Relaxed surfaces of S4ThPb5Bi21Se4Te20Mn (Cm)

Miller indices refer to the conventional cell with roughly a = 15.0 Å, b = 8.7 Å, c = 28.3 Å, beta = 95.1°. A slab's termination, or an adsorbate's site, needn't be the most stable one. Unless it was free, the lattice is the bulk crystal's, which may come from another functional.

A (001) slab with H added as an adsorbate (21 Bi, 1 H, 1 Mn, 5 Pb, 4 S, 4 Se, 20 Te and 1 Th atoms, net moment 5 μB), relaxed in RPBE with the first 44 atoms held:
57
Lattice="8.73 0 0 -4.365 7.5793 0 0 0 40.7587" pbc="T T F"
Te 4.365 5.081 6.472
Te 2.232 1.267 6.562
Te 6.498 1.267 6.562
Te 0 5.14 6.567
Bi 0 0 8.268
Bi -2.207 3.832 8.274
Bi 2.207 3.832 8.274
Bi 4.365 0.03 8.372
Te 0 2.547 10.344
Te 4.365 2.745 10.519
Te -2.349 6.249 10.51
Te 2.349 6.249 10.51
Pb 2.178 1.29 12.274
Pb 6.552 1.29 12.274
Pb 0 5.07 12.266
Mn 4.365 5.078 12.296
Te 2.338 3.904 14.148
Te 6.392 3.904 14.148
Te 4.365 7.418 14.158
Te 4.365 0.019 14.31
Bi 0 2.551 16.14
Bi 4.365 2.565 16.255
Bi -2.196 6.323 16.264
Bi 2.196 6.323 16.264
Te 2.138 1.308 17.974
Te 6.592 1.308 17.974
Te 0 5.014 17.992
Te 4.365 5.067 18.063
Bi 0 0.019 20.606
Bi 4.365 0.032 20.592
Bi 2.195 3.796 20.618
Bi 6.535 3.796 20.618
Bi 0 2.539 22.312
Bi 4.365 2.535 22.347
Bi -2.181 6.333 22.301
Bi 2.181 6.333 22.301
Te 2.213 1.282 24.914
Te 6.517 1.282 24.914
Te 4.365 5.033 24.908
Te 0 5.078 24.916
Bi 4.365 0.033 26.599
Bi -2.177 3.792 26.672
Bi 2.177 3.792 26.672
Pb 0 0.006 26.815
Se 4.365 2.614 28.68
Se 0 2.575 28.757
Se -2.244 6.227 28.78
Se 2.244 6.227 28.78
Bi 2.136 1.329 30.55
Bi 6.594 1.329 30.55
Th 4.365 5.043 30.543
Pb 0 4.847 30.626
S 0 0.006 31.807
S 2.348 3.664 31.88
S 6.382 3.664 31.88
S 4.365 0.289 32.077
H 4.365 1.283 33.001

A (001) slab (21 Bi, 1 Mn, 5 Pb, 4 S, 4 Se, 20 Te and 1 Th atoms, net moment 5 μB), relaxed in RPBE with the first 44 atoms held:
56
Lattice="8.73 0 0 -4.365 7.5793 0 0 0 40.7587" pbc="T T F"
Te 4.365 5.081 6.472
Te 2.232 1.267 6.562
Te 6.498 1.267 6.562
Te 0 5.14 6.567
Bi 0 0 8.268
Bi -2.207 3.832 8.274
Bi 2.207 3.832 8.274
Bi 4.365 0.03 8.372
Te 0 2.547 10.344
Te 4.365 2.745 10.519
Te -2.349 6.249 10.51
Te 2.349 6.249 10.51
Pb 2.178 1.29 12.274
Pb 6.552 1.29 12.274
Pb 0 5.07 12.266
Mn 4.365 5.078 12.296
Te 2.338 3.904 14.148
Te 6.392 3.904 14.148
Te 4.365 7.418 14.158
Te 4.365 0.019 14.31
Bi 0 2.551 16.14
Bi 4.365 2.565 16.255
Bi -2.196 6.323 16.264
Bi 2.196 6.323 16.264
Te 2.138 1.308 17.974
Te 6.592 1.308 17.974
Te 0 5.014 17.992
Te 4.365 5.067 18.063
Bi 0 0.019 20.606
Bi 4.365 0.032 20.592
Bi 2.195 3.796 20.618
Bi 6.535 3.796 20.618
Bi 0 2.539 22.312
Bi 4.365 2.535 22.347
Bi -2.181 6.333 22.301
Bi 2.181 6.333 22.301
Te 2.213 1.282 24.914
Te 6.517 1.282 24.914
Te 4.365 5.033 24.908
Te 0 5.078 24.916
Bi 4.365 0.033 26.599
Bi -2.177 3.792 26.672
Bi 2.177 3.792 26.672
Pb 0 0.006 26.815
Se 0 2.62 28.525
Se 4.365 2.623 28.596
Se -2.252 6.205 28.664
Se 2.251 6.206 28.664
Th 4.365 5.059 30.519
Bi 2.265 1.311 30.577
Bi 6.463 1.312 30.578
Pb 0 5.01 30.579
S 4.364 7.574 31.732
S 2.358 3.689 31.809
S 6.371 3.69 31.81
S 4.364 0.207 31.859
